Relaxed structures from a DFT study of the aqueous cleavage of the Hf-O bond of Hf(OH)3-OSi(OH)3 (a cluster model of a silicate of Hf) by HCl; 3 further explicit waters, its parts already together

They can include metastable forms and fragments. Learned potentials proposed many of the starting structures.

The reactants' complex (1 Cl, 13 H, 1 Hf, 10 O and 1 Si atoms, singlet), relaxed in B3LYP-D4 in a continuum of water:
26
pbc="F F F"
O 0.204 -3.18 1.222
Si 1.117 -2.288 0.19
O 2.61 -2.947 0.371
O 0.67 -2.504 -1.377
O 1.069 -0.721 0.574
Hf 0.724 1.24 0.538
O -0.314 3.293 0.541
O 2.206 1.875 -0.646
O 1.512 1.788 2.28
Cl -2.678 -1.967 1.142
O -1.742 -1.184 -1.713
O -1.317 0.747 1.384
O -0.516 1.142 -1.365
H -0.735 -2.889 1.294
H 3.34 -2.566 -0.138
H -0.174 -2.073 -1.644
H 0.162 4.036 0.949
H 2.263 1.784 -1.607
H 1.725 2.649 2.663
H -0.685 3.628 -0.292
H -2.383 -1.314 -2.429
H -2.197 -1.458 -0.878
H -1.752 -0.149 1.307
H -2.028 1.407 1.353
H -0.052 1.355 -2.189
H -1.028 0.297 -1.532

The products' complex (1 Cl, 13 H, 1 Hf, 10 O and 1 Si atoms, singlet), relaxed in B3LYP-D4 in a continuum of water:
26
pbc="F F F"
O 2.257 -1.302 0.654
Si 2.843 -0.28 -0.466
O 2.898 1.275 0.001
O 4.344 -0.832 -0.802
O 1.863 -0.285 -1.811
Hf -1.113 1.024 0.871
O -0.507 0.949 -1.345
O -1.796 1.21 2.724
O 0.632 2.041 1.123
Cl -2.503 2.964 -0.007
O -2.149 -2.647 -0.303
O -2.954 -0.132 0.135
O -0.322 -0.844 1.005
H 1.278 -1.177 0.851
H 2.06 1.634 0.424
H 4.907 -0.324 -1.405
H 0.347 0.501 -1.587
H -2.269 1.902 3.202
H 0.817 2.482 1.965
H -0.572 1.747 -1.892
H -1.973 -2.936 -1.213
H -2.622 -3.385 0.114
H -3.58 0.248 -0.5
H -2.806 -1.083 -0.112
H 1.705 -1.133 -2.254
H -0.784 -1.616 0.628

An intermediate (1 Cl, 13 H, 1 Hf, 10 O and 1 Si atoms, singlet), relaxed in B3LYP-D4 in a continuum of water:
26
pbc="F F F"
O 3.268 1.087 -1.033
Si 2.05 0.504 -0.094
O 2.414 -1.053 0.359
O 2.048 1.518 1.185
O 0.631 0.419 -0.834
Hf -1.373 0.356 -1.061
O -1.712 2.138 -0.162
O -1.391 0.847 -2.996
O -1.04 -1.864 -1.5
Cl -3.833 -0.274 -1.141
O -0.447 1.835 2.189
O -1.385 -0.504 1.096
O 0.251 -2.652 0.689
H 3.559 0.548 -1.784
H 3.246 -1.214 0.831
H 1.179 1.673 1.634
H -2.477 2.715 -0.291
H -0.622 1.033 -3.552
H -1.787 -2.427 -1.759
H -0.702 2.379 2.949
H -0.967 2.162 1.407
H -0.557 -2.339 -0.768
H 1.134 -2.211 0.633
H -1.051 0.165 1.736
H 0.39 -3.53 1.074
H -0.827 -1.311 1.194

An intermediate (1 Cl, 13 H, 1 Hf, 10 O and 1 Si atoms, singlet), relaxed in B3LYP-D4 in a continuum of water:
26
pbc="F F F"
O -0.501 -2.377 -1.823
Si -1.428 -1.687 -0.692
O -1.44 -2.421 0.76
O -2.957 -1.682 -1.271
O -0.822 -0.139 -0.48
Hf 1.183 0.921 -1.071
O 2.812 1.89 -1.46
O 0.462 2.492 0.455
O 1.817 -0.099 0.588
Cl -0.294 2.301 -2.634
O 0.215 -1.121 2.433
O 1.35 -0.627 -2.38
O -1.32 1.03 1.844
H 0.269 -1.811 -2.138
H -0.811 -2.072 1.447
H -3.687 -1.566 -0.645
H 3.608 2.389 -1.661
H -0.201 2.135 1.101
H 2.721 0.052 0.902
H 0.084 3.314 0.103
H 0.69 -1.494 3.19
H 0.907 -0.765 1.798
H -2.177 1.21 2.26
H -1.173 0.328 0.334
H -0.883 0.308 2.356
H 1.576 -0.509 -3.314
